Relaxed structures: Cu(001) on SnO2(110) (rutile structure)

The metal film is strained to fit the substrate, and the learned potential PET-MAD placed it. DFT then relaxed the substrate's upper half and the film's two nearest planes, with the rest of the film rigid.

The substrate's slab alone (48 O and 24 Sn atoms), relaxed in r2SCAN+rVV10:
72
Lattice="-6.7118 6.3949 0 -6.7118 -6.3949 0 0 0 27.1452" pbc="T T F"
O -3.357 -3.197 5.5
O -10.069 0 5.5
O -3.357 0 5.5
O -3.357 3.197 5.5
O -7.956 -4.796 6.657
O -5.468 -4.796 6.657
Sn -10.068 -1.599 6.673
O -7.956 -1.599 6.657
O -5.468 -1.599 6.657
Sn -3.356 -1.599 6.673
Sn -10.068 1.599 6.673
O -7.956 1.599 6.657
O -5.468 1.599 6.657
Sn -3.356 1.599 6.673
O -7.956 4.796 6.657
O -5.468 4.796 6.657
Sn -6.712 -3.198 6.886
Sn -6.712 0 6.886
Sn 0 0 6.886
Sn -6.712 3.197 6.886
O -3.355 -3.198 8.12
O -10.067 0 8.12
O -3.355 0 8.12
O -3.355 3.197 8.12
O -6.712 -3.197 8.879
O -6.712 0 8.879
O 0 0 8.879
O -6.712 3.197 8.879
Sn -6.712 -4.796 10.178
Sn -3.356 -3.197 10.178
O -11.371 -1.599 10.178
O -8.764 -1.599 10.178
Sn -6.712 -1.599 10.178
O -4.66 -1.599 10.178
O -2.052 -1.599 10.178
Sn -10.068 0 10.178
Sn -3.356 0 10.178
O -11.371 1.599 10.178
O -8.764 1.599 10.178
Sn -6.712 1.599 10.178
O -4.66 1.599 10.178
O -2.052 1.599 10.178
Sn -3.356 3.197 10.178
Sn -6.712 4.796 10.178
O -6.712 -3.197 11.476
O -6.712 0 11.476
O 0 0 11.476
O -6.712 3.197 11.476
O -3.357 -3.197 12.235
O -10.069 0 12.235
O -3.357 0 12.235
O -3.357 3.197 12.235
Sn -6.713 -3.197 13.468
Sn -6.713 0 13.468
Sn -0.001 0 13.468
Sn -6.713 3.197 13.468
O -7.957 -4.796 13.697
O -5.469 -4.796 13.698
Sn -10.069 -1.599 13.682
O -7.957 -1.599 13.697
O -5.469 -1.599 13.698
Sn -3.357 -1.599 13.682
Sn -10.069 1.599 13.682
O -7.957 1.599 13.697
O -5.469 1.599 13.698
Sn -3.357 1.599 13.682
O -7.957 4.796 13.697
O -5.469 4.796 13.698
O -3.357 -3.197 14.854
O -10.068 0 14.854
O -3.357 0 14.854
O -3.357 3.197 14.854

The strained film alone (52 Cu atoms), relaxed in r2SCAN+rVV10:
52
Lattice="-6.7118 6.3949 0 -6.7118 -6.3949 0 0 0 27.1452" pbc="T T F"
Cu -6.705 -4.914 17.222
Cu -9.803 -2.946 17.222
Cu -7.222 -2.454 17.222
Cu -4.64 -1.963 17.222
Cu -2.059 -1.471 17.222
Cu -10.319 -0.487 17.222
Cu -7.738 0.005 17.222
Cu -5.156 0.497 17.222
Cu -2.575 0.989 17.222
Cu -10.836 1.973 17.222
Cu -8.254 2.465 17.222
Cu -5.673 2.957 17.222
Cu -6.189 5.416 17.222
Cu -8.254 -3.93 18.911
Cu -5.673 -3.439 18.911
Cu -11.352 -1.963 18.911
Cu -8.77 -1.471 18.911
Cu -6.189 -0.979 18.911
Cu -3.607 -0.487 18.911
Cu -1.026 0.005 18.911
Cu -11.868 0.497 18.911
Cu -9.287 0.989 18.911
Cu -6.705 1.481 18.911
Cu -4.124 1.973 18.911
Cu -9.803 3.448 18.911
Cu -7.221 3.94 18.911
Cu -6.706 -4.913 20.686
Cu -9.803 -2.945 20.686
Cu -7.222 -2.454 20.686
Cu -4.64 -1.962 20.686
Cu -2.059 -1.47 20.686
Cu -10.32 -0.486 20.686
Cu -7.738 0.006 20.686
Cu -5.157 0.498 20.686
Cu -2.575 0.99 20.686
Cu -10.836 1.974 20.686
Cu -8.254 2.466 20.686
Cu -5.673 2.957 20.686
Cu -6.189 5.417 20.686
Cu -8.254 -3.929 22.466
Cu -5.673 -3.437 22.466
Cu -3.092 -2.945 22.466
Cu -11.352 -1.962 22.466
Cu -8.771 -1.47 22.466
Cu -6.189 -0.978 22.466
Cu -3.608 -0.486 22.466
Cu -1.026 0.006 22.466
Cu -11.868 0.498 22.466
Cu -9.287 0.99 22.466
Cu -6.705 1.482 22.466
Cu -4.124 1.974 22.466
Cu -7.222 3.941 22.466
